RbNa2Au3BiP (R3m)

This crystal was modelled from RbNa2Au3Bi2 (R-3m; itself a constructed crystal) by replacing 50% of the Bi by Sb in an ordered pattern, then replacing Sb by P.

How was it computed?
The geometry is from HSE06 (VASP, 450 eV cutoff) under symmetry constraints. Values from r2SCAN (VASP) follow a separate relaxation.

Computing times, on virtual CPUs of a shared Intel Xeon server
Method | k-points | One run
HSE06 (VASP) | 3×3×3 | 4.9 min on 8 CPUs
r2SCAN (VASP) | 6×6×6 | 6.1 min on 1 CPU
SCAN (VASP) | 6×6×6 | 7.9 min on 1 CPU
mBEEF (VASP) | 6×6×6 | 3.1 min on 2 CPUs
ωB97X (VASP) | 3×3×3 | 5.9 min on 8 CPUs
One run is the wall time to compute the 8-atom cell from scratch, at fixed geometry with those k-points, plus any analysis of its bands, orbitals and charges, which differs between methods. Semilocal runs correct the energies, forces and stresses of HSE06 (VASP) for a coarse k-mesh, and a single run's time leaves them out.

Spin-orbit coupling is left out of the properties listed below, though the crystal holds Bi. The formation energy's elemental references include orthorhombic P. The HSE06 k-mesh is coarse, which can put its gap about 0.05 eV off.

What does the calculation predict?
Band gap (eV): HSE06 gives 0.88, r2SCAN gives 0.58
Formation energy (eV/atom): HSE06 gives −0.400, r2SCAN gives −0.444
Volume per atom (Å³): HSE06 gives 26.62, r2SCAN gives 26.12

In HSE06 the gap is indirect. ωB97X typically makes a semiconductor's gap 4.2 eV too wide. The hybrid ωB97X in the program VASP disagrees on the band gap, giving 4.57 eV. Local-orbital LDA in the program SIESTA disagrees on the band gap, giving 0.00 eV.

What is known of its stability?
At 0 K, the machine-learned potential SevenNet-0 finds no imaginary vibration in a supercell of 64 atoms.

Where are the atoms?
The crystal is trigonal (R3m). Its primitive cell in JSON:
{"lattice_angstrom": [[-5.9888, 0.0, 0.0], [2.9944, -5.1865, 0.0], [2.9944, 1.7288, 6.8572]], "species": ["Na", "Na", "Rb", "Au", "Au", "Au", "P", "Bi"], "fractional": [[0.8158, 0.4079, 0.2238], [0.1477, 0.5739, 0.7216], [0.9958, 0.9979, 0.9936], [0.5185, 0.5095, 0.5276], [0.0181, 0.0091, 0.5276], [0.5185, 0.0091, 0.5276], [0.513, 0.2565, 0.7695], [0.4725, 0.7362, 0.2087]]}